Relaxed structures from a DFT study of these cases:
- an O vacancy with added N near the interface of amorphous Al2O3 on amorphous InGaZnO4
- an O vacancy near the interface of amorphous Al2O3 on amorphous InGaZnO4

They can include metastable forms and reference structures, such as a clean host or a free molecule. Learned potentials proposed many of the starting structures, and made any amorphous part.

A periodic cell (Al52Ga20In20NO157Zn20, charge +3), relaxed in HSE06:
270
Lattice="11 0 0 0 11 0 0 0 25.6374" pbc="T T T"
O 0.255 9.928 0.23
Ga 8.275 3.73 0.299
O 7.591 9.494 0.269
In 2.603 3.994 0.533
Zn 6.855 0.24 0.637
O 5.673 7.216 0.582
Zn 3.577 0.574 0.692
O 9.023 5.315 0.972
Ga 5.702 5.347 1.061
In 10.988 6.149 1.145
In 3.598 7.579 1.085
O 1.418 7.732 1.119
In 9.423 9.095 1.09
O 5.929 3.263 1.206
O 3.857 5.437 1.366
O 3.099 2.254 1.647
O 9.03 2.678 1.632
Zn 10.948 2.908 1.627
O 3.362 9.83 1.606
O 0.413 0.981 1.71
Zn 1.489 9.684 1.785
O 5.685 0.361 2.213
O 0.905 4.48 2.225
O 9.721 7.518 2.51
Ga 5.817 2.125 2.591
O 8.857 10.486 2.661
O 6.428 5.68 2.828
Zn 8.456 5.803 2.776
Ga 10.427 0.331 3.078
O 4.415 7.819 3.099
Ga 2.917 2.075 3.44
In 4.406 10.002 3.436
Zn 8.819 2.867 3.536
O 0.474 9.754 3.47
O 1.156 6.746 3.741
O 7.108 1.984 3.944
O 4.647 2.761 3.903
Zn 4.996 4.803 3.919
Ga 10.83 7.994 3.92
Ga 1.351 4.889 3.998
O 3.039 0.432 4.202
O 9.248 4.619 4.152
In 6.144 7.511 4.246
Zn 2.975 7.18 4.277
In 7.698 0.01 4.415
O 10.06 1.524 4.387
O 1.718 3.014 4.412
O 6.166 9.618 4.5
O 3.229 5.235 4.617
Zn 1.688 10.227 4.938
O 8.004 7.138 4.988
O 3.07 8.902 5.139
Ga 5.793 2.536 5.506
O 6.186 4.351 5.455
Zn 0.163 2.671 5.608
O 10.756 8.213 5.723
In 8.26 5.215 5.805
O 0.817 4.855 5.879
O 8.776 10.315 6.035
O 5.197 6.918 6.068
In 2.772 4.039 6.348
O 6.918 1.389 6.437
O 4.225 2.418 6.633
Zn 0.367 6.546 6.623
In 8.779 8.305 6.626
O 1.075 10.78 6.72
In 4.055 8.382 6.876
Zn 2.859 0.933 6.996
O 9.838 2.419 7.096
O 1.561 2.537 7.213
Zn 5.666 5.436 7.26
O 9.477 6.365 7.284
O 4.418 10.458 7.303
In 9.994 0.309 7.388
O 1.925 7.585 7.52
O 7.452 4.587 7.625
Ga 1.043 9.182 7.656
O 7.094 8.824 7.833
In 6.545 10.835 7.786
In 7.934 2.61 8.056
O 4.006 4.569 8.078
O 10.293 9.168 8.31
Ga 4.376 2.69 8.613
In 0.186 3.067 8.703
O 8.344 0.549 8.77
O 6.091 2.14 8.938
Zn 8.549 5.617 8.864
O 3.337 1.141 9.048
O 4.258 8.341 8.989
O 2.065 9.748 9.218
Ga 3.974 10.261 9.162
O 10.88 1.058 9.403
O 9.324 3.842 9.428
O 5.897 6.088 9.357
Zn 2.366 7.727 9.565
In 6.299 8.125 9.614
Zn 1.632 0.489 9.903
Ga 4.374 5.254 9.88
Ga 10.057 8.189 9.878
O 5.713 10.403 9.926
O 1.507 4.039 9.973
O 8.448 7.235 9.964
O 0.505 7.134 10.183
O 4.216 3.483 10.45
In 9.348 0.382 10.697
Zn 6.195 1.383 10.672
O 3.183 6.378 10.78
Ga 2.577 3.067 11.193
O 9.682 9.403 11.204
O 7.992 1.748 11.437
In 9.009 3.527 11.448
In 1.064 5.562 11.387
O 1.977 1.391 11.546
Zn 8.058 6.936 11.813
O 3.487 9.199 11.827
O 7.838 5.058 12.031
O 6.031 8.278 11.962
O 10.85 3.608 12.144
Ga 4.284 7.37 12.072
O 5.163 1.085 12.243
Zn 5.138 10.186 12.165
O 5.261 5.83 12.519
O 2.336 4.135 12.718
O 10.219 0.345 12.782
Ga 0.961 1 12.996
Ga 9.977 9.284 13.095
Al 6.61 4.939 13.244
O 0.364 5.738 13.339
O 8.439 8.004 13.311
O 0.595 8.378 13.396
Ga 2.406 9.073 13.353
Zn 3.913 4.797 13.54
O 3.189 7.303 13.539
Ga 5.785 1.874 13.71
O 5.535 3.647 13.723
Al 0.696 3.998 13.694
Ga 6.724 8.428 13.863
O 8.162 3.261 14.048
O 1.763 10.716 13.957
N 7.831 2.099 14.054
O 6.279 10.183 14.072
O 0.817 2.298 14.211
Al 0.608 6.975 14.525
O 7.215 5.704 14.761
O 9.548 9.818 14.821
In 9.414 0.807 14.919
O 3.205 9.214 15.167
O 5.677 7.625 15.286
O 5.255 1.386 15.429
O 4.049 5.675 15.37
Al 3.586 7.492 15.36
O 0.804 4.315 15.552
O 10.197 7.118 15.562
O 1.907 6.766 15.674
Al 2.014 10.382 15.736
Al 6.14 10.862 15.697
O 3.029 3.349 15.808
Al 8.581 6.412 15.771
Al 5.73 5.75 15.864
Al 1.295 2.542 15.963
Al 2.408 5.051 16.053
Al 9.89 8.793 16.228
O 7.758 0.279 16.27
O 10.361 2.067 16.276
O 8.17 8.095 16.346
O 2.046 1.002 16.373
Al 4.529 2.716 16.443
O 0.537 9.559 16.414
O 5.674 4.081 16.658
O 8.736 4.942 16.774
O 5.535 9.696 16.839
Al 9.445 3.351 16.983
Al 6.519 8.17 16.968
O 3.917 7.625 17.32
O 7.819 2.712 17.374
O 6.586 6.296 17.385
Al 7.133 4.343 17.602
O 2.726 10.166 17.697
O 2.476 5.202 17.828
Al 7.776 1.039 17.858
Al 4.178 9.278 17.863
O 4.186 1.947 17.98
O 1.341 2.644 18.058
Al 1.002 9.545 18.131
Al 2.534 1.054 18.174
Al 2.739 6.846 18.384
O 10.156 9.019 18.497
O 10.024 3.399 18.637
O 1.345 7.876 18.584
O 6.362 0.452 18.682
O 9.304 0.748 18.715
O 6.753 8.432 18.731
Al 1.251 4.311 18.753
O 0.837 0.21 18.854
Al 10.825 1.793 18.862
O 0.054 5.598 18.875
Al 7.198 6.726 19.16
O 7.476 4.723 19.306
O 8.947 6.737 19.292
Al 10.69 7.333 19.265
Al 9.405 4.962 19.405
Al 5.027 1.466 19.524
O 4.534 9.294 19.636
Al 9.47 10.232 19.642
Al 6.341 9.911 19.83
O 3.259 0.832 19.925
O 3.458 6.692 19.985
O 5.948 2.78 20.448
O 1.928 4.225 20.407
O 5.94 6.338 20.354
O 0.459 1.917 20.538
O 7.979 10.155 20.49
Al 0.992 0.168 20.752
Al 6.104 4.589 20.842
Al 4.856 7.725 20.774
O 2.014 9.69 20.8
O 5.521 0.323 20.918
O 0.095 7.391 20.989
Al 3.716 10.374 20.987
O 9.777 4.669 21.073
O 10.437 10.358 21.065
Al 2.966 5.479 21.153
O 6.214 8.757 21.44
Al 1.332 2.995 21.563
O 4.372 4.544 21.688
Al 6.575 1.647 21.818
Al 1.631 8.152 21.778
Al 0.068 5.765 21.927
O 3.618 8.316 21.985
Al 7.591 9.611 22.136
O 8.232 2.34 22.24
O 1.841 6.312 22.208
O 7.163 4.859 22.318
O 1.015 0.416 22.543
Al 8.812 4.165 22.467
O 2.702 2.424 22.554
O 0.529 4.028 22.694
O 3.837 10.899 22.772
Al 10.588 10.226 22.875
O 7.005 0.111 22.993
Al 4.141 3.346 22.969
O 9.055 9.069 22.983
O 5.599 2.378 23.133
O 9.8 5.94 23.174
Al 2.465 0.822 23.342
O 0.739 8.832 23.265
O 5.024 6.508 23.491
Al 4.154 7.979 23.627
Al 6.553 5.801 23.709
Al 5.348 10.876 23.708
Al 9.282 7.473 23.802
Al 8.68 1.694 23.85
O 9.987 0.523 24.154
O 9.308 3.521 24.179
O 7.574 7.191 24.193
O 5.395 9.173 24.228
Al 0.087 3.952 24.363
O 4.084 3.512 24.722
O 2.844 8.104 24.762
O 2.14 0.547 24.998
Al 5.726 2.673 25.038
Al 1.048 8.412 25.012
O 6.668 4.636 25.083
O 5.182 0.847 25.189
O 7.497 1.966 25.164
O 1.033 5.132 25.246
Al 6.574 8.267 25.189
O 0.529 2.577 25.346
O 10.274 7.689 25.254
Al 0.428 0.76 25.494

A periodic cell (Al52Ga20In20O158Zn20), relaxed in r2SCAN:
270
Lattice="11 0 0 0 11 0 0 0 25.6374" pbc="T T T"
O 7.603 9.519 0.247
O 0.3 9.944 0.22
Ga 8.271 3.775 0.341
In 2.579 3.983 0.538
O 5.692 7.183 0.58
Zn 6.942 0.278 0.728
Zn 3.644 0.565 0.759
O 8.977 5.362 1.044
Ga 5.7 5.322 1.101
In 3.595 7.561 1.103
O 1.414 7.746 1.127
In 9.44 9.135 1.116
O 5.93 3.282 1.185
In 10.972 6.168 1.213
O 3.848 5.428 1.337
O 9.071 2.68 1.598
O 3.369 9.8 1.594
O 0.429 0.982 1.746
O 3.128 2.255 1.654
Zn 10.972 2.898 1.679
Zn 1.496 9.686 1.829
O 5.643 0.382 2.202
O 0.937 4.467 2.195
O 9.695 7.553 2.542
Ga 5.798 2.157 2.587
O 8.814 10.6 2.564
O 6.427 5.612 2.858
Zn 8.461 5.844 2.914
Ga 10.402 0.345 3.126
O 4.405 7.756 3.093
Ga 2.902 2.079 3.452
Zn 8.848 2.9 3.517
O 0.433 9.751 3.475
In 4.39 9.952 3.461
O 1.117 6.725 3.668
O 7.152 2.062 3.838
O 4.634 2.774 3.911
Zn 5.022 4.798 4.023
Ga 1.315 4.875 3.995
Ga 10.81 7.987 3.971
O 3.009 0.414 4.164
O 9.36 4.606 4.188
Zn 2.94 7.155 4.247
In 6.156 7.438 4.286
In 7.623 0.03 4.414
O 10.069 1.563 4.421
O 1.676 3.013 4.392
O 6.187 9.524 4.41
O 3.211 5.231 4.596
O 8.043 6.997 4.992
Zn 1.665 10.231 4.95
O 3.04 8.882 5.09
Ga 5.776 2.485 5.508
O 6.234 4.289 5.535
Zn 0.102 2.761 5.645
O 10.811 8.171 5.771
O 8.943 10.241 5.819
O 0.789 4.863 5.875
In 8.36 5.067 5.929
O 6.721 1.057 6.113
O 5.161 6.843 6.089
In 2.755 4.061 6.354
O 4.165 2.408 6.588
In 8.772 8.297 6.618
Zn 0.37 6.518 6.719
O 1.046 10.781 6.71
In 3.992 8.332 6.871
Zn 2.789 0.917 6.972
O 9.721 2.557 7.139
In 9.941 0.402 7.229
O 1.511 2.537 7.174
Zn 5.736 5.41 7.306
O 9.49 6.352 7.346
O 4.268 10.437 7.297
O 1.907 7.574 7.556
O 6.989 8.86 7.678
Ga 0.976 9.176 7.657
O 7.476 4.543 7.792
In 6.42 10.899 7.778
O 4.023 4.553 8.088
O 10.235 9.154 8.317
Ga 4.331 2.67 8.538
O 8.328 0.461 8.631
In 8.039 2.668 8.568
O 6.02 1.967 8.731
In 0.219 3.13 8.728
O 3.265 1.171 9.045
Zn 8.604 5.654 8.976
O 4.202 8.326 9.001
O 1.981 9.747 9.249
Ga 3.868 10.252 9.162
O 10.824 1.113 9.362
O 5.908 6.095 9.393
In 6.28 8.164 9.496
O 9.509 4.015 9.63
Zn 2.348 7.724 9.616
Zn 1.545 0.516 9.88
O 1.709 4.005 9.931
Ga 4.389 5.22 9.876
Ga 10.051 8.208 9.903
O 8.386 7.359 9.955
O 5.606 10.418 9.95
O 0.502 7.136 10.223
O 4.378 3.413 10.459
In 9.264 0.398 10.619
Zn 5.981 1.536 10.641
O 7.898 2.008 10.796
O 3.224 6.34 10.816
Ga 2.701 3.007 11.199
In 1.037 5.469 11.324
O 9.8 9.466 11.268
O 2.044 1.339 11.543
In 9.093 3.448 11.713
Zn 7.721 6.921 11.723
O 3.441 9.172 11.796
O 7.881 5.083 11.992
O 6.003 8.321 11.992
Zn 5.099 10.198 12.017
O 0.048 3.582 12.095
Ga 4.32 7.329 12.077
O 5.084 1.092 12.255
O 10.037 0.901 12.648
O 5.421 5.862 12.627
O 2.468 4.117 12.71
Ga 0.869 1.068 12.905
Ga 9.89 8.969 13.046
Al 6.775 4.762 13.309
O 0.438 5.678 13.347
O 8.362 7.865 13.306
Ga 2.354 9.062 13.298
O 0.585 8.273 13.398
Zn 3.989 4.866 13.514
O 3.221 7.307 13.556
Ga 5.71 1.866 13.74
O 8.134 3.26 13.712
Al 0.848 3.973 13.673
O 7.613 1.882 13.846
O 5.497 3.641 13.818
Ga 6.667 8.433 13.847
O 1.533 10.667 13.879
O 6.304 10.198 14.094
O 1.023 2.301 14.195
Al 0.641 6.896 14.537
O 9.562 9.886 14.6
In 9.273 0.916 14.712
O 7.24 5.654 14.826
O 3.104 9.239 15.151
O 5.667 7.631 15.309
O 4.053 5.684 15.398
Al 3.583 7.516 15.362
O 5.25 1.365 15.484
O 10.183 7.136 15.494
O 0.84 4.314 15.569
Al 1.87 10.396 15.645
O 1.916 6.765 15.717
Al 6.18 10.87 15.709
Al 8.584 6.407 15.77
O 3.046 3.331 15.876
Al 5.739 5.746 15.862
Al 1.314 2.527 15.95
Al 9.839 8.854 16.007
O 10.334 2.075 16.138
Al 2.448 5.038 16.072
O 7.829 0.216 16.275
O 8.18 8.139 16.305
O 2.016 0.966 16.38
O 0.424 9.597 16.436
Al 4.552 2.707 16.477
O 5.662 4.096 16.725
O 8.777 4.965 16.822
O 5.527 9.713 16.848
Al 9.457 3.342 16.919
Al 6.528 8.194 16.96
O 7.829 2.7 17.334
O 3.923 7.647 17.323
O 6.618 6.324 17.386
Al 7.16 4.333 17.602
Al 7.815 1.028 17.838
O 2.688 10.149 17.758
O 2.514 5.198 17.852
Al 4.162 9.3 17.866
O 4.178 1.917 18.006
O 1.338 2.634 18.068
Al 2.521 1.019 18.183
Al 0.954 9.545 18.157
Al 2.747 6.856 18.379
O 10.017 3.385 18.598
O 1.341 7.862 18.559
O 6.393 0.46 18.679
O 6.803 8.461 18.727
O 10.205 9.041 18.69
O 9.312 0.768 18.756
Al 1.279 4.309 18.753
O 0.831 0.229 18.888
Al 10.829 1.806 18.9
O 0.076 5.59 18.891
Al 7.217 6.743 19.147
O 7.489 4.704 19.311
O 8.962 6.724 19.299
Al 10.699 7.342 19.287
Al 9.424 4.945 19.389
Al 5.037 1.457 19.537
O 4.556 9.292 19.64
Al 9.484 10.271 19.721
Al 6.364 9.92 19.83
O 3.244 0.825 19.967
O 3.462 6.712 19.991
O 5.95 6.341 20.326
O 1.947 4.226 20.417
O 5.971 2.766 20.45
O 7.979 10.191 20.536
O 0.46 1.942 20.574
Al 1.02 0.19 20.785
Al 6.135 4.585 20.817
Al 4.873 7.725 20.781
O 2.006 9.683 20.815
O 5.527 0.312 20.916
O 0.113 7.381 21.012
Al 3.724 10.356 21.016
O 9.802 4.649 21.067
O 10.439 10.437 21.143
Al 2.987 5.485 21.152
O 6.242 8.736 21.447
Al 1.355 3.007 21.589
O 4.397 4.542 21.658
Al 6.593 1.63 21.838
Al 1.638 8.157 21.801
Al 0.085 5.763 21.941
O 3.642 8.347 21.991
O 1.872 6.315 22.224
Al 7.597 9.608 22.169
O 8.254 2.336 22.264
O 7.183 4.871 22.298
Al 8.827 4.174 22.471
O 1.07 0.433 22.581
O 2.736 2.44 22.558
O 0.553 4.045 22.717
O 3.868 10.905 22.797
Al 10.615 10.257 22.928
O 6.987 0.099 23.006
Al 4.17 3.372 22.969
O 9.071 9.084 23.009
O 5.63 2.41 23.13
O 9.791 5.953 23.161
O 0.753 8.839 23.279
Al 2.516 0.849 23.385
O 5.025 6.488 23.435
Al 4.162 7.96 23.634
Al 6.562 5.802 23.702
Al 9.285 7.482 23.822
Al 5.361 10.851 23.767
Al 8.722 1.732 23.893
O 10.021 0.554 24.185
O 9.332 3.542 24.192
O 7.571 7.2 24.185
O 5.397 9.144 24.252
Al 0.104 3.974 24.393
O 4.091 3.526 24.716
O 2.845 8.074 24.753
O 2.198 0.573 25.041
Al 5.743 2.681 25.037
Al 1.057 8.405 25.034
O 6.688 4.627 25.054
O 5.204 0.863 25.201
O 7.515 1.969 25.18
O 1.008 5.193 25.248
Al 6.593 8.265 25.226
O 10.272 7.701 25.268
O 0.591 2.601 25.362
Al 0.484 0.774 25.541
